Relaxed crystal structures

K2Al2Sb2O7 (P-3m1), relaxed in PBE:
{"group": "P-3m1", "cell": {"a": 5.717, "c": 8.278}, "sites": [["K", "2d", "1/3", "2/3", 0.4097], ["Al", "2c", 0, 0, 0.209], ["Sb", "2d", "1/3", "2/3", 0.844], ["O", "1a", 0, 0, 0], ["O", "6i", 0.1678, 0.8322, 0.7114]]}

SbB3O6 (Cc), relaxed in PBE:
{"group": "Cc", "cell": {"a": 9.021, "b": 10.602, "c": 10.36, "beta": 91.42}, "sites": [["Sb", "4a", 0.7484, 0.0432, 0.7874], ["B", "4a", 0.8876, 0.1789, 1.0004], ["B", "4a", 0.0493, 0.3432, 0.9202], ["B", "4a", 0.0404, 0.2965, 0.1502], ["O", "4a", 0.0974, 0.3643, 0.0469], ["O", "4a", 0.9342, 0.204, 0.1268], ["O", "4a", 0.9442, 0.2484, 0.8981], ["O", "4a", 0.7883, 0.0853, 0.9753], ["O", "4a", 0.0997, 0.4092, 0.8189], ["O", "4a", 0.0911, 0.3223, 0.2717]]}

SbB3O6 (P1), relaxed in PBE:
{"group": "P1", "cell": {"a": 8.956, "b": 8.569, "c": 11.193, "alpha": 96.32, "beta": 119.85, "gamma": 114.67}, "sites": [["Sb", "1a", 0, 0, 0], ["Sb", "1a", 0.7025, 0.1624, 0.5557], ["B", "1a", 0.251, 0.8871, -0.026], ["B", "1a", 0.9729, 0.0786, 0.2407], ["B", "1a", 0.8756, 0.1241, 0.3998], ["B", "1a", 0.6212, 0.9863, 0.1293], ["B", "1a", 0.0029, 0.2929, 0.889], ["B", "1a", -0.0098, 0.5451, 0.8003], ["O", "1a", 0.2626, 1.0271, 0.0565], ["O", "1a", 0.4259, 0.9006, 0.0022], ["O", "1a", 0.062, 0.7333, 0.8508], ["O", "1a", 0.1105, 0.0849, 0.2183], ["O", "1a", 0.6733, 1.045, 0.2722], ["O", "1a", 0.7724, 1.0095, 0.114], ["O", "1a", 1.0231, 0.1363, 0.3833], ["O", "1a", 0.9234, 0.1876, 0.5384], ["O", "1a", 0.1013, 0.2622, 0.0151], ["O", "1a", 0.0707, 0.4778, 0.9068], ["O", "1a", 0.8394, 0.141, 0.7521], ["O", "1a", 0.8362, 0.4371, 0.6498]]}

Sb2B4O9 (P1), relaxed in PBE:
{"group": "P1", "cell": {"a": 7.216, "b": 9.474, "c": 9.029, "alpha": 115.56, "beta": 108.23, "gamma": 101.17}, "sites": [["Sb", "1a", 0.4772, 0.7829, 0.8902], ["Sb", "1a", 0.8754, 0.628, 0.0335], ["B", "1a", 0.6844, 0.1504, 0.1831], ["B", "1a", 0.7583, 0.3504, 0.0897], ["B", "1a", 0.8808, 0.4465, 0.4116], ["B", "1a", 0.0175, 0.6099, 0.7592], ["O", "1a", 0.6043, 0.6565, 0.9856], ["O", "1a", 0.6015, 0.9897, 0.1421], ["O", "1a", 0.6706, 0.1851, 0.0453], ["O", "1a", 0.8632, 0.4817, 0.2749], ["O", "1a", 0.7877, 0.2827, 0.3663], ["O", "1a", 0.7452, 0.3853, 0.957], ["O", "1a", 0.0023, 0.5773, 0.5891], ["O", "1a", 0.8406, 0.5611, 0.7797], ["O", "1a", 0.2135, 0.702, 0.9093]]}

Sb3B3O6(BO3)2 (Cm), relaxed in PBE:
{"group": "Cm", "cell": {"a": 18.176, "b": 8.898, "c": 11.694, "beta": 125.78}, "sites": [["Sb", "2a", 0.9922, 0, 0.1483], ["Sb", "2a", 0.0638, 0, 0.8975], ["Sb", "2a", 0.7312, 0, 0.1771], ["B", "4b", 0.119, 0.2235, 0.1148], ["B", "2a", 0.92, 0, 0.4456], ["B", "2a", 0.0514, 0, 0.4378], ["B", "2a", 0.0737, 0, 0.6615], ["O", "4b", 0.1415, 0.1667, 1.0286], ["O", "4b", 0.047, 0.1647, 0.1111], ["O", "4b", 0.164, 0.3444, 0.2009], ["O", "2a", 0.8298, 0, 0.3833], ["O", "2a", 0.084, 0, 0.3587], ["O", "2a", 0.1283, 0, 0.8049], ["O", "2a", 0.109, 0, 0.5837], ["O", "2a", 0.9795, 0, 0.5917], ["O", "2a", 0.9569, 0, 0.369]]}
